Relaxed point defects in SrSi2Os (Cmcm)

Each is one defect in a periodic cell, named by the atoms that it adds and removes. Nearby atoms may have rearranged, and its site needn't be the most stable one. Unless it was free, the lattice is the bulk crystal's, which may come from another functional.

One interstitial He atom (HeOs4Si8Sr4), relaxed in r2SCAN with the lattice free:
17
Lattice="1.0229 5.9779 0 4.0714 -0.6956 6.5904 0 0 -13.1807" pbc="T T T"
Si 1.465 2.038 -9.529
Sr 1.987 5.097 -8.217
Si 1.469 2.061 -6.922
Si 3.754 3.139 -6.251
Sr 3.092 0.123 -4.943
Os 1.709 3.462 -4.943
Si 3.754 3.139 -3.635
Si 1.469 2.061 -2.964
Sr 1.987 5.097 -1.669
Os 3.513 1.762 -1.648
Si 1.465 2.038 -0.357
Si 3.742 3.14 0.34
He 1.135 0.101 1.648
Sr 3.367 0.074 1.648
Os 1.685 3.326 1.648
Si 3.742 3.14 2.955
Os 3.513 1.762 4.943
